Relaxed structures: Im-3m Li(111) on P63/mmc Cd(0001)

7 cells of Li(111) on 19 of Cd(0001), with [12-3] along [7-810]; the film is strained by +0.0% and +0.0% in the plane and +0.1% along its normal. The learned potential PET-MAD placed the film on the substrate, for up to three pairs of terminations. DFT then relaxed up to 6 Å on each side of the interface, with the rest of the substrate held and the rest of the film rigid, and the same atoms of each slab alone.

The interface (Cd95Li84), relaxed in r2SCAN+rVV10:
179
Lattice="-1.4905 -12.9077 0 10.4331 -7.7446 0 0 0 38.4" pbc="T T F"
Cd 5.957 -17.211 7.354
Cd 8.938 -17.211 7.354
Cd 1.486 -14.629 7.354
Cd 4.467 -14.629 7.354
Cd 7.448 -14.629 7.354
Cd -0.005 -12.048 7.354
Cd 2.976 -12.048 7.354
Cd 5.957 -12.048 7.354
Cd 8.938 -12.048 7.354
Cd 1.486 -9.466 7.354
Cd 4.467 -9.466 7.354
Cd 7.448 -9.466 7.354
Cd -0.005 -6.885 7.354
Cd 2.976 -6.885 7.354
Cd 5.957 -6.885 7.354
Cd 8.938 -6.885 7.354
Cd 1.486 -4.303 7.354
Cd 4.467 -4.303 7.354
Cd -0.005 -1.722 7.354
Cd 8.94 -18.93 10.166
Cd 4.468 -16.349 10.166
Cd 7.449 -16.349 10.166
Cd -0.003 -13.767 10.166
Cd 2.978 -13.767 10.166
Cd 5.959 -13.767 10.166
Cd 8.94 -13.767 10.166
Cd 1.488 -11.186 10.166
Cd 4.468 -11.186 10.166
Cd 7.449 -11.186 10.166
Cd -0.003 -8.604 10.166
Cd 2.978 -8.604 10.166
Cd 5.959 -8.604 10.166
Cd 8.94 -8.604 10.166
Cd 1.488 -6.022 10.166
Cd 4.468 -6.022 10.166
Cd 7.449 -6.023 10.166
Cd -0.003 -3.441 10.166
Cd 2.978 -3.441 10.166
Cd 5.962 -17.21 12.889
Cd 8.943 -17.21 12.889
Cd 1.49 -14.629 12.889
Cd 4.471 -14.629 12.889
Cd 7.452 -14.629 12.889
Cd 0 -12.047 12.889
Cd 2.981 -12.047 12.889
Cd 5.962 -12.047 12.889
Cd 8.943 -12.047 12.889
Cd 1.491 -9.466 12.889
Cd 4.471 -9.466 12.889
Cd 7.452 -9.466 12.889
Cd 0 -6.884 12.889
Cd 2.981 -6.884 12.889
Cd 5.962 -6.884 12.889
Cd 8.943 -6.884 12.889
Cd 1.49 -4.303 12.889
Cd 4.471 -4.303 12.889
Cd 0 -1.721 12.889
Cd 5.983 -13.877 15.407
Cd 4.473 -11.177 15.404
Cd 1.389 -11.142 15.393
Cd 6.061 -8.539 15.402
Cd 4.426 -16.356 15.502
Cd 0.015 -8.553 15.49
Cd 8.986 -8.644 15.469
Cd 8.961 -13.827 15.573
Cd -0.06 -13.737 15.564
Cd 1.563 -5.984 15.627
Cd 4.529 -5.985 15.559
Cd 2.949 -13.774 15.741
Cd 7.488 -11.199 15.709
Cd 0.018 -3.51 15.692
Cd 2.933 -3.408 15.656
Cd 7.528 -16.395 15.811
Cd 2.984 -8.565 15.774
Cd 7.467 -5.944 15.754
Cd 8.874 -18.973 15.926
Cd 5.779 -12.403 17.876
Cd 2.764 -11.636 17.867
Cd 4.93 -9.42 17.871
Cd 5.743 -15.583 18.04
Cd 7.729 -7.843 18.025
Cd 0.035 -10 18.055
Cd 1.035 -14.252 18.272
Cd 8.904 -12.56 18.272
Cd 9.977 -9.851 18.282
Cd 0.622 -7.038 18.271
Cd 3.487 -6.592 18.281
Cd 4.352 -3.609 18.287
Cd 6.256 -5.624 18.949
Cd 8.382 -15.439 18.989
Cd -1.158 -12.366 18.991
Li 7.472 -18.036 19.172
Cd 3.815 -13.828 19.45
Cd 7.153 -10.375 19.449
Cd 2.499 -9.211 19.447
Cd 1.501 -4.253 19.421
Li 1.494 -11.997 20.248
Li 5.267 -8.12 20.244
Li 6.739 -13.307 20.267
Li 4.486 -11.146 20.381
Li 5.172 -16.076 20.707
Li -0.117 -9.268 20.72
Li 8.442 -8.089 20.69
Li -0.582 -6.075 20.725
Li 4.118 -5.152 20.709
Li 0.987 -1.545 20.711
Li 9.33 -11.217 20.849
Li 2.008 -15.267 20.876
Li 2.137 -6.917 20.877
Li 7.981 -15.637 21.911
Li -1.133 -11.937 21.902
Li 6.631 -5.879 21.886
Li 4.025 -13.659 22.218
Li 6.922 -10.31 22.208
Li 2.549 -9.465 22.218
Li 1.507 -4.258 22.246
Li 6.736 -13.149 23.193
Li 1.646 -12.094 23.169
Li 9.967 -9.642 23.231
Li 5.098 -8.208 23.166
Li 0.436 -7.16 23.241
Li 4.548 -3.74 23.238
Li 7.47 -18.037 23.277
Li 0.905 -14.682 23.849
Li 9.353 -12.48 23.842
Li 3.208 -6.274 23.84
Li 7.971 -7.811 23.948
Li 5.638 -15.826 23.95
Li 4.5 -11.142 23.981
Li -0.133 -9.802 23.951
Li 8.375 -15.314 25.026
Li -1.063 -12.423 25.026
Li 6.159 -5.698 25.014
Li 3.635 -13.86 25.128
Li 7.281 -10.528 25.128
Li 2.559 -9.041 25.125
Li 1.506 -4.257 25.187
Li 7.473 -18.02 26.141
Li 6.409 -13.225 26.141
Li 1.725 -11.75 26.141
Li 10.029 -9.906 26.141
Li 5.344 -8.431 26.141
Li 0.66 -6.956 26.141
Li 4.28 -3.637 26.141
Li 5.559 -15.928 27.012
Li 0.875 -14.453 27.012
Li 9.179 -12.609 27.012
Li 4.495 -11.134 27.012
Li -0.189 -9.659 27.012
Li 8.114 -7.815 27.012
Li 3.43 -6.34 27.012
Li 8.327 -15.312 28.145
Li 3.643 -13.837 28.145
Li -1.042 -12.361 28.145
Li 7.262 -10.518 28.145
Li 2.578 -9.042 28.145
Li 6.198 -5.723 28.145
Li 1.513 -4.248 28.145
Li 7.471 -18.017 29.173
Li 6.406 -13.223 29.173
Li 1.722 -11.748 29.173
Li 10.026 -9.904 29.173
Li 5.342 -8.429 29.173
Li 0.657 -6.954 29.173
Li 4.277 -3.635 29.173
Li 5.554 -15.921 29.831
Li 0.87 -14.446 29.831
Li 9.174 -12.602 29.831
Li 4.49 -11.127 29.831
Li -0.195 -9.651 29.831
Li 8.109 -7.808 29.831
Li 3.425 -6.332 29.831
Li 8.319 -15.305 31.174
Li 3.634 -13.829 31.174
Li -1.05 -12.354 31.174
Li 7.254 -10.51 31.174
Li 2.57 -9.035 31.174
Li 6.189 -5.716 31.174
Li 1.505 -4.241 31.174

The strained slab of Im-3m Li(111) alone (Li84), relaxed in r2SCAN+rVV10:
84
Lattice="-1.4905 -12.9077 0 10.4331 -7.7446 0 0 0 25.6" pbc="T T F"
Li 7.468 -18.038 7.252
Li 6.403 -13.244 7.252
Li 1.719 -11.769 7.252
Li 10.023 -9.925 7.252
Li 5.339 -8.45 7.252
Li 0.654 -6.974 7.252
Li 4.274 -3.655 7.252
Li 5.549 -15.949 8.538
Li 0.865 -14.474 8.538
Li 9.169 -12.63 8.538
Li 4.485 -11.155 8.538
Li -0.2 -9.68 8.538
Li 8.104 -7.836 8.538
Li 3.42 -6.361 8.538
Li 8.317 -15.336 9.221
Li 3.633 -13.861 9.221
Li -1.052 -12.385 9.221
Li 7.252 -10.542 9.221
Li 2.568 -9.066 9.221
Li 6.188 -5.747 9.221
Li 1.504 -4.272 9.221
Li 7.465 -18.041 10.288
Li 6.4 -13.247 10.288
Li 1.716 -11.771 10.288
Li 10.02 -9.927 10.288
Li 5.335 -8.452 10.288
Li 0.651 -6.977 10.288
Li 4.271 -3.658 10.288
Li 5.547 -15.953 11.349
Li 0.862 -14.478 11.349
Li 9.166 -12.634 11.349
Li 4.482 -11.159 11.349
Li -0.202 -9.684 11.349
Li 8.102 -7.84 11.349
Li 3.417 -6.365 11.349
Li 8.314 -15.339 12.266
Li 3.629 -13.864 12.266
Li -1.055 -12.389 12.266
Li 7.249 -10.545 12.266
Li 2.565 -9.07 12.266
Li 6.184 -5.751 12.266
Li 1.5 -4.275 12.266
Li 7.461 -18.044 13.316
Li 6.396 -13.25 13.316
Li 1.712 -11.774 13.316
Li 10.016 -9.931 13.316
Li 5.331 -8.455 13.316
Li 0.647 -6.98 13.316
Li 4.267 -3.661 13.316
Li 5.547 -15.953 14.187
Li 0.862 -14.477 14.187
Li 9.166 -12.633 14.187
Li 4.482 -11.158 14.187
Li -0.202 -9.683 14.187
Li 8.102 -7.839 14.187
Li 3.417 -6.364 14.187
Li 8.314 -15.336 15.32
Li 3.63 -13.861 15.32
Li -1.055 -12.386 15.32
Li 7.249 -10.542 15.32
Li 2.565 -9.067 15.32
Li 6.185 -5.748 15.32
Li 1.5 -4.272 15.32
Li 7.458 -18.042 16.347
Li 6.393 -13.247 16.347
Li 1.709 -11.772 16.347
Li 10.013 -9.928 16.347
Li 5.329 -8.453 16.347
Li 0.644 -6.978 16.347
Li 4.264 -3.659 16.347
Li 5.541 -15.945 17.006
Li 0.857 -14.47 17.006
Li 9.161 -12.626 17.006
Li 4.477 -11.151 17.006
Li -0.208 -9.676 17.006
Li 8.096 -7.832 17.006
Li 3.412 -6.357 17.006
Li 8.306 -15.329 18.348
Li 3.622 -13.854 18.348
Li -1.063 -12.379 18.348
Li 7.241 -10.535 18.348
Li 2.557 -9.059 18.348
Li 6.177 -5.74 18.348
Li 1.492 -4.265 18.348
